Relaxed crystal structures

LuNiZn4 (P-6m2), relaxed in r2SCAN:
{"group": "P-6m2", "cell": {"a": 5.053, "c": 4.15}, "sites": [["Lu", "1a", 0, 0, 0], ["Ni", "1c", "1/3", "2/3", 0], ["Zn", "1e", "2/3", "1/3", 0], ["Zn", "3k", 0.4967, 0.5033, 0.5]]}

LuNi2Ge2 (I4/mmm), relaxed in r2SCAN:
{"group": "I4/mmm", "cell": {"a": 3.99, "c": 9.678}, "sites": [["Lu", "2a", 0, 0, 0], ["Ni", "4d", 0, 0.5, 0.25], ["Ge", "4e", 0, 0, 0.3727]]}

Lu2NiSn6 (Cmmm), relaxed in r2SCAN:
{"group": "Cmmm", "cell": {"a": 4.3, "b": 22.442, "c": 4.353}, "sites": [["Lu", "4j", 0, 0.1771, 0.5], ["Ni", "2b", 0.5, 0, 0], ["Sn", "4i", 0, 0.0705, 0], ["Sn", "4j", 0, 0.4303, 0.5], ["Sn", "4i", 0, 0.2948, 0]]}

LuZn2Al2 (I4/mmm), relaxed in r2SCAN:
{"group": "I4/mmm", "cell": {"a": 3.988, "c": 11.03}, "sites": [["Lu", "2a", 0, 0, 0], ["Al", "4d", 0, 0.5, 0.25], ["Zn", "4e", 0, 0, 0.3936]]}

LuPd2Zn3 (P6/mmm), relaxed in PBE:
{"group": "P6/mmm", "cell": {"a": 5.215, "c": 4.349}, "sites": [["Lu", "1a", 0, 0, 0], ["Pd", "2c", "1/3", "2/3", 0], ["Zn", "3g", 0.5, 0, 0.5]]}

LuPt2Zn3 (P6/mmm), relaxed in r2SCAN:
{"group": "P6/mmm", "cell": {"a": 5.198, "c": 4.262}, "sites": [["Lu", "1a", 0, 0, 0], ["Pt", "2c", "1/3", "2/3", 0], ["Zn", "3g", 0.5, 0, 0.5]]}

LuAg4Zn2 (I4/mmm), relaxed in r2SCAN:
{"group": "I4/mmm", "cell": {"a": 6.899, "c": 5.214}, "sites": [["Lu", "2a", 0, 0, 0], ["Zn", "4d", 0, 0.5, 0.25], ["Ag", "8h", 0.3021, 0.3021, 0]]}

LuZn2In2 (I4/mmm), relaxed in PBE:
{"group": "I4/mmm", "cell": {"a": 4.288, "c": 11.635}, "sites": [["Lu", "2a", 0, 0, 0], ["In", "4d", 0, 0.5, 0.25], ["Zn", "4e", 0, 0, 0.3999]]}

LuZn2Ga2 (I4/mmm), relaxed in r2SCAN:
{"group": "I4/mmm", "cell": {"a": 4.007, "c": 10.801}, "sites": [["Lu", "2a", 0, 0, 0], ["Zn", "4d", 0, 0.5, 0.25], ["Ga", "4e", 0, 0, 0.3893]]}

LuZnGa3 (I-4m2), relaxed in r2SCAN:
{"group": "I-4m2", "cell": {"a": 4.096, "c": 10.673}, "sites": [["Lu", "2a", 0, 0, 0], ["Zn", "2c", 0, 0.5, 0.25], ["Ga", "2d", 0, 0.5, 0.75], ["Ga", "4e", 0, 0, 0.3887]]}

LuZn3Sn (I4mm), relaxed in PBE:
{"group": "I4mm", "cell": {"a": 4.152, "c": 11.496}, "sites": [["Lu", "2a", 0, 0, 0], ["Zn", "4b", 0, 0.5, 0.2166], ["Sn", "2a", 0, 0, 0.3723], ["Zn", "2a", 0, 0, 0.5957]]}

LuZn3Ga (I4mm), no spin, relaxed in r2SCAN:
{"group": "I4mm", "cell": {"a": 4.036, "c": 10.554}, "sites": [["Lu", "2a", 0, 0, 0], ["Zn", "4b", 0, 0.5, 0.2507], ["Ga", "2a", 0, 0, 0.3912], ["Zn", "2a", 0, 0, 0.6151]]}

LuZn4 (I4/mmm), relaxed in r2SCAN:
{"group": "I4/mmm", "cell": {"a": 4.017, "c": 10.564}, "sites": [["Lu", "2a", 0, 0, 0], ["Zn", "4d", 0, 0.5, 0.25], ["Zn", "4e", 0, 0, 0.388]]}

LuMgZn3 (I-4m2), relaxed in PBE:
{"group": "I-4m2", "cell": {"a": 4.003, "c": 11.877}, "sites": [["Lu", "2a", 0, 0, 0], ["Zn", "2c", 0, 0.5, 0.25], ["Mg", "2d", 0, 0.5, 0.75], ["Zn", "4e", 0, 0, 0.3975]]}

LuZn3Ga (I4mm), relaxed in r2SCAN:
{"group": "I4mm", "cell": {"a": 4.036, "c": 10.554}, "sites": [["Lu", "2a", 0, 0, 0], ["Zn", "4b", 0, 0.5, 0.2507], ["Ga", "2a", 0, 0, 0.3912], ["Zn", "2a", 0, 0, 0.6151]]}

LuMg2Zn4 (I4/mmm), relaxed in PBE:
{"group": "I4/mmm", "cell": {"a": 6.797, "c": 5.567}, "sites": [["Lu", "2a", 0, 0, 0], ["Mg", "4d", 0, 0.5, 0.25], ["Zn", "8h", 0.3102, 0.3102, 0]]}

LuZn2Ga2 (I4/mmm), no spin, relaxed in r2SCAN:
{"group": "I4/mmm", "cell": {"a": 3.992, "c": 10.883}, "sites": [["Lu", "2a", 0, 0, 0], ["Ga", "4d", 0, 0.5, 0.25], ["Zn", "4e", 0, 0, 0.3926]]}

LuMg2Zn4 (I4/mmm), relaxed in r2SCAN:
{"group": "I4/mmm", "cell": {"a": 6.724, "c": 5.498}, "sites": [["Lu", "2a", 0, 0, 0], ["Mg", "4d", 0, 0.5, 0.25], ["Zn", "8h", 0.3112, 0.3112, 0]]}
